Relaxed structures from a DFT study of an O vacancy near the interface of HfO2/SiO2 on Si(001)

They can include metastable forms and reference structures, such as a clean host or a free molecule. Learned potentials proposed many of the starting structures, and made any amorphous part.

A periodic cell (H8Hf66O259Si244), relaxed in HSE06:
577
Lattice="10.8885 10.8885 0 -10.8885 10.8885 0 1.0762 -0.3654 37.9438" pbc="T T T"
O -8.032 13.584 0.144
O -2.567 8.089 0.207
O 2.861 13.597 0.152
Si -3.664 17.816 0.174
O -2.53 19 0.174
Si -1.395 20.155 0.245
Si -1.429 9.246 0.268
Si -6.865 14.711 0.303
Si 4.037 14.721 0.288
Si 1.591 1.705 0.416
Si 1.986 7.025 0.373
Si -6.776 9.373 0.423
Si 4.092 9.359 0.385
Si 1.605 12.594 0.415
Si 2.016 17.925 0.368
Si -3.688 6.954 0.497
Si -1.71 3.558 0.612
Si -3.387 12.646 0.58
Si 7.51 12.667 0.569
Si -1.705 14.406 0.614
Si 0.237 8.126 1.547
Si 0.252 19.021 1.53
Si 5.671 8.111 1.592
Si -8.063 10.92 1.613
Si 2.835 10.915 1.603
Si 3.014 5.435 1.713
Si -5.254 8.174 1.746
Si -2.409 10.875 1.721
Si 8.491 10.885 1.696
Si -5.222 13.637 1.657
Si 5.675 13.647 1.654
Si -2.625 16.269 1.659
Si 3.027 16.329 1.712
Si 0.1 2.743 1.848
Si -2.581 5.366 1.797
Si 0.109 13.616 1.855
Si -1.138 17.651 2.915
Si -1.106 6.773 2.992
Si -9.359 9.511 2.988
Si -3.857 9.546 3.048
Si 1.531 9.515 2.982
Si 7.027 9.508 2.96
Si -6.624 12.242 2.972
Si 4.271 12.241 2.96
Si 1.554 4.134 3.063
Si -6.548 6.78 3.119
Si 4.371 6.786 3.058
Si -3.957 15.001 3.098
Si 1.559 15.024 3.055
Si -1.106 1.271 3.179
Si -3.965 4.086 3.151
Si -1.102 12.154 3.187
Si 2.934 8.168 4.34
Si 5.635 10.863 4.327
Si -2.492 19.022 4.316
Si -2.54 2.685 4.421
Si 0.21 5.468 4.429
Si -2.485 8.141 4.366
Si -7.979 8.171 4.373
Si -5.263 10.895 4.374
Si -7.963 13.606 4.366
Si -2.541 13.594 4.396
Si 2.929 13.604 4.36
Si 0.183 16.36 4.388
Si -5.247 5.446 4.526
Si -10.633 10.815 4.479
Si 0.26 10.81 4.484
Si -5.241 16.341 4.492
Si 1.583 6.827 5.745
Si -6.607 9.523 5.748
Si 4.29 9.52 5.728
Si -3.907 12.247 5.747
Si 6.977 12.21 5.737
Si -1.16 14.964 5.743
Si 1.546 17.71 5.741
Si -1.159 4.069 5.758
Si 4.257 4.069 5.77
Si -3.834 6.813 5.793
Si -1.151 9.476 5.781
Si -9.286 12.238 5.772
Si 1.606 12.24 5.769
Si 4.248 14.946 5.784
Si -3.832 17.704 5.767
Si -1.163 20.356 5.755
Si 0.211 2.708 7.114
Si -2.497 5.426 7.148
Si 2.915 5.455 7.108
Si 0.217 8.136 7.138
Si -5.23 8.172 7.12
Si 5.663 8.17 7.107
Si -7.94 10.888 7.143
Si -2.527 10.876 7.084
Si 2.956 10.884 7.132
Si 8.36 10.858 7.081
Si -5.252 13.605 7.113
Si 0.21 13.601 7.104
Si 5.637 13.584 7.106
Si -2.499 16.32 7.134
Si 2.895 16.341 7.102
Si 0.197 19.026 7.134
Si -1.178 1.338 8.446
Si -1.175 12.236 8.448
Si -3.893 4.053 8.468
Si 1.562 4.099 8.463
Si -6.605 6.789 8.46
Si -1.14 6.788 8.511
Si 4.296 6.793 8.464
Si -9.326 9.508 8.47
Si -3.862 9.535 8.475
Si 1.574 9.511 8.472
Si 7.025 9.526 8.475
Si 4.313 12.246 8.498
Si -6.575 12.254 8.498
Si -3.89 14.956 8.471
Si 1.555 14.986 8.464
Si -1.15 17.677 8.51
Si 2.952 2.769 9.813
Si 5.647 5.431 9.837
Si -7.942 8.163 9.832
Si -2.52 8.163 9.848
Si 2.954 8.164 9.834
Si 11.053 10.849 9.802
Si -5.196 10.898 9.845
Si 0.169 10.853 9.799
Si 5.694 10.893 9.845
Si -2.542 13.582 9.829
Si 8.346 13.574 9.828
Si 2.951 13.655 9.809
Si 5.641 16.312 9.828
Si 0.212 5.424 9.862
Si 8.364 8.159 9.854
Si 0.206 16.314 9.861
Si 1.558 1.362 11.045
Si 1.559 12.251 11.046
Si -1.204 4.066 11.168
Si 4.314 4.092 11.247
Si -3.905 6.799 11.184
Si 1.586 6.806 11.193
Si 6.985 6.801 11.196
Si -6.537 9.518 11.17
Si -1.183 9.524 11.236
Si 4.355 9.518 11.175
Si 9.703 9.522 11.24
Si -1.206 14.958 11.172
Si 4.312 14.977 11.244
Si 1.582 17.694 11.193
Si -3.863 12.233 11.262
Si 7.025 12.229 11.263
Si 0.172 2.638 12.406
Si -7.924 10.959 12.375
Si 2.965 10.959 12.376
Si 0.172 13.527 12.406
Si -2.554 5.448 12.542
Si 2.965 5.504 12.584
Si -5.208 8.164 12.603
Si 0.219 8.16 12.551
Si 5.681 8.166 12.611
Si -5.213 13.606 12.634
Si 5.674 13.604 12.631
Si -2.553 16.338 12.55
Si 2.964 16.391 12.58
Si 0.218 19.048 12.553
Si -2.558 10.835 12.67
Si 8.33 10.834 12.674
Si 1.529 4.03 13.679
Si -9.223 9.592 13.719
Si 1.665 9.592 13.719
Si 1.528 14.918 13.679
Si -1.162 6.803 13.898
Si -6.614 12.191 13.901
Si -1.105 12.198 13.901
Si 4.275 12.191 13.902
Si 9.784 12.198 13.902
Si -1.161 17.693 13.905
Si -6.638 6.911 14.024
Si 4.25 6.911 14.029
Si -3.88 15 14.002
Si 7.009 14.999 13.997
Si -3.885 9.463 14.121
Si 7.004 9.465 14.128
Si 2.619 2.51 15.043
Si 0.04 5.167 15.035
Si 2.619 13.399 15.043
Si 0.042 16.055 15.037
Si 0.561 0.175 15.138
Si 0.561 11.064 15.137
Si -2.168 2.955 15.161
Si -7.61 8.769 15.194
Si 3.278 8.77 15.195
Si -5.79 10.39 15.199
Si 5.097 10.393 15.203
Si -2.167 13.844 15.162
Si -5.035 5.757 15.29
Si 5.854 5.758 15.295
Si -2.645 7.833 15.441
Si 8.243 7.834 15.447
O 1.561 1.386 15.574
O -1.054 4.073 15.635
O 1.561 12.274 15.574
O -1.051 14.96 15.637
O -3.824 6.753 15.741
O 7.064 6.753 15.745
H 0.822 5.792 16.123
H 0.826 16.677 16.126
O 3.04 3.322 16.386
O 3.038 14.212 16.385
O 0.321 10.247 16.54
O -2.717 13.08 16.497
O 8.17 13.08 16.496
O 0.322 21.136 16.542
H -5.507 10.817 16.6
H 5.376 10.821 16.604
O 5.125 5.399 16.706
O 2.501 8.662 16.668
O 5.126 16.285 16.702
O 2.502 19.55 16.668
O -1.975 8.09 16.928
O -1.976 18.98 16.933
Si 1.294 9.369 17.515
Si 1.295 20.257 17.516
Si 2.582 3.388 17.934
Si 2.582 14.277 17.934
O -4.415 14.434 17.887
O 6.473 14.432 17.887
O -0.848 5.927 17.982
Si -3.026 13.611 17.993
Si 7.862 13.61 17.992
O -0.846 16.817 17.984
O 1.067 3.996 18.066
Si 5.314 4.645 18.111
O 1.067 14.885 18.068
Si 5.315 15.533 18.109
Si -1.094 7.516 18.176
O 0.343 8.255 18.197
Si -1.093 18.405 18.18
O 0.344 19.144 18.2
O -1.667 3.489 18.47
O -1.667 14.38 18.471
O 3.824 4.208 18.608
Si -0.39 4.506 18.632
O -8.232 12.797 18.554
O 2.657 12.797 18.553
O 3.825 15.098 18.607
Si -0.389 15.396 18.634
O -8.921 10.27 18.68
O 1.965 10.271 18.678
O -3.419 12.402 18.963
O 7.468 12.401 18.963
O -4.949 5.566 19.286
O 5.938 5.565 19.289
Si -8.83 11.659 19.512
Si 2.058 11.659 19.51
O -1.859 7.767 19.614
O -1.859 18.654 19.617
O 0.554 1.271 19.884
O 0.556 12.162 19.885
O -4.229 10.096 19.977
O 6.657 10.095 19.98
O -0.182 4.74 20.205
O -0.183 15.63 20.208
Si -3.359 11.452 20.253
Si 7.526 11.452 20.255
O -1.768 11.157 20.453
O 9.118 11.159 20.457
Si -4.514 5.201 20.804
Si -4.515 16.089 20.807
O -7.965 11.501 20.861
O 2.925 11.499 20.858
Si -0.503 1.044 21.057
O -3.073 4.549 21.092
Si -0.503 11.933 21.056
O -3.074 15.438 21.094
Si -1.688 8.003 21.213
Si -1.69 18.89 21.216
Hf -4.895 8.816 21.299
Hf 5.991 8.814 21.302
O -5.62 15.069 21.447
O 5.269 15.069 21.442
O -4.521 6.676 21.497
O 6.366 6.675 21.502
O -0.531 8.961 21.616
O -3.821 12.118 21.641
O 7.062 12.117 21.642
O -0.533 19.849 21.617
O 3.244 5.786 21.681
O 3.244 16.675 21.674
Hf -1.178 4.482 21.823
Hf -1.179 15.37 21.825
O -0.857 2.43 21.897
O -6.74 8.255 21.88
O 4.146 8.254 21.885
O -0.859 13.318 21.896
O -3.036 8.57 22.028
O 7.85 8.57 22.031
O -1.574 6.59 22.06
O -1.576 17.478 22.064
O 2.845 3.176 22.181
Si 3.881 4.396 22.207
O 1.553 7.729 22.163
O 2.845 14.063 22.176
Si 3.879 15.285 22.2
O 1.556 18.619 22.156
O 0.153 0.298 22.338
O 0.152 11.186 22.339
Si 3.014 7.215 22.382
Si 3.016 18.105 22.376
O -5.47 10.279 22.584
O 5.416 10.275 22.587
Hf -7.758 11.952 22.775
Hf 3.128 11.952 22.77
Hf 0.695 9.26 23.136
Hf 0.697 20.148 23.133
O 0.382 4.825 23.152
O 0.382 15.712 23.154
Hf -3.314 6.655 23.32
O -8.294 9.987 23.285
O 2.592 9.988 23.286
Hf -3.315 17.542 23.325
Hf -4.312 11.762 23.531
Hf 6.574 11.757 23.533
O -6.002 12.847 23.578
O 4.881 12.84 23.579
O 1.581 1.843 23.726
O 1.581 12.734 23.724
O -4.423 5.034 23.829
O -4.422 15.922 23.839
O 3.836 4.627 23.86
O -2.039 4.89 23.946
O 3.834 15.515 23.854
Hf -0.455 1.568 23.953
O -5.01 7.633 24.042
O 5.876 7.631 24.048
Hf -0.456 12.459 23.951
O -2.486 12.9 24.01
O 8.402 12.895 24.007
O -2.039 15.777 23.95
O 3.349 18.127 24.048
O 3.346 7.239 24.054
Hf -6.444 9.221 24.132
Hf 4.438 9.22 24.137
Hf 1.837 3.854 24.183
Hf 1.839 14.743 24.184
Hf -0.47 6.058 24.731
O 0.568 7.856 24.67
O -0.252 10.645 24.745
O 10.638 10.638 24.739
Hf -0.47 16.945 24.733
O 0.569 18.741 24.664
O -2.168 7.463 24.781
O -2.169 18.348 24.785
O -4.671 10.184 24.906
O 6.212 10.176 24.909
Hf 5.038 5.944 25.001
Hf -3.391 14.522 25.031
Hf 7.493 14.52 25.018
Hf 5.039 16.832 24.993
O -7.178 11.245 25.074
O 3.705 11.239 25.085
O 0.113 3.085 25.265
O 0.11 13.972 25.268
O 1.369 5.509 25.459
O -4.317 12.594 25.535
O 6.568 12.59 25.531
O 1.37 16.397 25.459
Hf -6.355 13.103 25.714
Hf 4.53 13.096 25.714
O 2.709 3.031 25.9
O 2.708 13.918 25.898
O -5.308 14.922 25.944
O 5.579 14.92 25.934
Hf 2.15 7.34 26.02
O -7.182 8.797 26.029
O 3.704 8.795 26.038
Hf 2.153 18.228 26.014
O -4.198 6.297 26.334
O 6.69 6.298 26.342
O 3.748 6.049 26.518
O -2.281 9.798 26.531
O 8.607 9.791 26.521
O 3.75 16.936 26.511
O -1.108 6.022 26.607
O -1.104 16.911 26.612
Hf -2.591 7.607 26.783
Hf 8.298 7.606 26.788
Hf -0.363 10.461 26.802
Hf 10.526 10.451 26.794
Hf -4.063 10.679 26.766
Hf 6.823 10.662 26.769
O 1.456 0.796 26.866
O -2.907 3.779 26.913
O 1.277 9.146 26.886
Hf -7.867 10.495 26.914
Hf 3.017 10.49 26.929
O 1.457 11.686 26.875
O -2.909 14.667 26.93
O 1.281 20.033 26.876
O -0.96 1.478 27.053
O -0.961 12.375 27.074
Hf 0.936 2.733 27.169
Hf 0.929 13.622 27.172
O -6.198 11.815 27.356
O 4.69 11.808 27.36
O 6.52 8.847 27.595
O -4.386 8.856 27.567
Hf -4.383 4.942 27.899
Hf -4.378 15.835 27.909
O -0.919 7.954 28.026
O -0.913 18.849 28.023
O 1.934 6.92 28.075
O 1.938 17.809 28.068
O -0.505 3.937 28.206
O 7.256 12.05 28.189
O -3.631 12.067 28.198
O -0.505 14.835 28.224
O 2.243 3.807 28.33
O 2.238 14.689 28.329
Hf -2.016 13.419 28.416
Hf 8.867 13.41 28.383
Hf 3.374 5.493 28.503
O -2.869 6.197 28.547
O -5.975 14.594 28.485
O 4.904 14.592 28.471
Hf 3.374 16.373 28.496
O -2.862 17.091 28.554
Hf -0.937 5.882 28.748
O -5.677 6.421 28.85
Hf -0.93 16.78 28.753
O 5.21 6.424 28.86
O -8.106 9.736 28.873
O 2.777 9.728 28.894
O -0.271 10.348 28.881
O 10.623 10.349 28.874
Hf 0.827 8.533 28.986
Hf 0.839 19.425 28.977
Hf -5.29 12.802 29.225
Hf 5.586 12.791 29.207
O 0.926 1.891 29.365
Hf -5.124 8.359 29.393
Hf 5.769 8.35 29.425
O 0.91 12.781 29.37
O -3.586 14.403 29.446
O 7.291 14.375 29.412
O -5.484 10.516 29.661
O 5.403 10.504 29.669
O -7.153 12.426 29.916
O 3.721 12.417 29.907
O 0.171 6.955 30.118
O 0.181 17.854 30.115
Hf 2.356 2.994 30.214
Hf 2.343 13.88 30.217
O -1.623 12.786 30.295
O 9.267 12.782 30.269
O 2.897 5.126 30.39
O -3.516 8.238 30.382
O 7.351 8.169 30.439
O 2.885 16.012 30.378
Hf -7.282 10.39 30.528
Hf 3.61 10.386 30.546
Hf -0.006 11.398 30.594
Hf 10.896 11.397 30.586
O -1.356 4.666 30.762
O -1.352 15.558 30.812
O -6.47 8.511 30.901
O 4.43 8.508 30.943
O 0.898 9.375 30.893
O 0.928 20.277 30.881
O 5.85 13.396 31.249
O -5.038 13.445 31.271
Hf 7.921 14.145 31.4
Hf -2.97 14.189 31.447
O 1.948 0.874 31.61
O 1.935 11.753 31.609
O 1.054 3.708 31.666
O 1.059 14.595 31.691
Si -3.178 8.436 31.946
Si -0.317 4.512 31.976
Si 7.731 8.412 31.988
Si -0.301 15.412 32.021
O 3.499 3.417 32.088
O -3.814 4.94 32.092
Hf 0.268 7.885 32.148
O 3.511 14.296 32.064
Hf 0.299 18.781 32.144
O -1.719 7.875 32.2
O -1.682 18.771 32.206
O 2.406 7.225 32.275
O -3.426 9.981 32.324
O 7.485 9.971 32.31
O -1.01 10.998 32.289
O 9.893 11.014 32.283
O -3.749 15.835 32.295
O 2.42 18.128 32.261
Hf 2.489 5.204 32.469
Si -6.067 13.521 32.538
Si 4.823 13.497 32.516
Hf 2.529 16.101 32.462
O 0.345 5.83 32.618
O -3.058 12.629 32.646
O 7.819 12.612 32.633
O 0.379 16.736 32.629
O -7.666 9.866 32.703
O 3.193 9.856 32.723
O -4.376 7.611 32.767
O 6.579 7.616 32.884
Si -2.477 11.162 32.933
Si 8.42 11.155 32.925
O -6.637 12.036 32.891
O 4.237 12.019 32.876
O 4.738 16.861 32.943
Hf -6.813 7.98 32.966
Hf 4.051 7.967 33.004
Si -8.143 11.385 32.998
Si 2.725 11.38 33.003
O -1.112 3.605 33.092
Si -4.505 5.958 33.099
O 4.779 6.001 33.053
O -1.096 14.548 33.169
Si 6.42 5.984 33.274
O 0.29 8.713 33.947
O -5.469 14.212 33.884
O 5.425 14.199 33.856
O 0.326 19.628 33.936
O 1.921 0.797 34.315
O 1.898 11.705 34.311
O 2.423 5.224 34.424
O 2.459 16.114 34.421
O -3.709 5.85 34.516
O 8.267 10.966 34.546
O -2.632 10.972 34.552
Si -0.905 3.443 34.751
O 7.149 5.91 34.755
O 3.378 7.646 34.849
Si -0.909 14.364 34.822
O 3.445 18.525 34.822
O 0.618 2.887 35.1
O 0.623 13.802 35.138
O -1.267 4.912 35.303
O -1.646 7.464 35.256
O -2.093 13.397 35.301
O 3.484 13.42 35.345
O 8.793 13.397 35.269
O -1.594 18.375 35.275
O 3.48 2.535 35.36
Si -0.151 8.135 35.377
Si -5.784 13.679 35.403
Si 5.108 13.676 35.382
O -1.298 15.803 35.449
Si 2.47 17.362 35.441
Si -0.098 19.052 35.37
Si 1.95 1.952 35.459
Si -2.416 6.06 35.487
Si 2.419 6.466 35.454
O -4.69 12.463 35.538
O 6.2 12.456 35.515
Si 1.95 12.853 35.465
Si -3.078 12.133 35.579
Si 7.811 12.133 35.562
O 0.911 6.978 35.747
Si -2.393 17.015 35.689
O 0.968 17.895 35.731
O -0.098 9.213 36.62
O 5.437 14.671 36.631
O -0.036 20.136 36.606
O -5.45 14.681 36.65
O 1.86 1.243 36.911
O 2.842 5.878 36.909
O 1.876 12.129 36.911
O 2.884 16.782 36.901
O -3.041 5.991 36.982
H 5.767 9.577 37.097
O -2.749 11.649 37.073
O 8.143 11.672 37.062
H -0.157 3.622 37.227
H -5.05 9.581 37.159
H -0.127 14.408 37.224
O -6.779 7.875 37.894
O 4.064 7.871 37.885
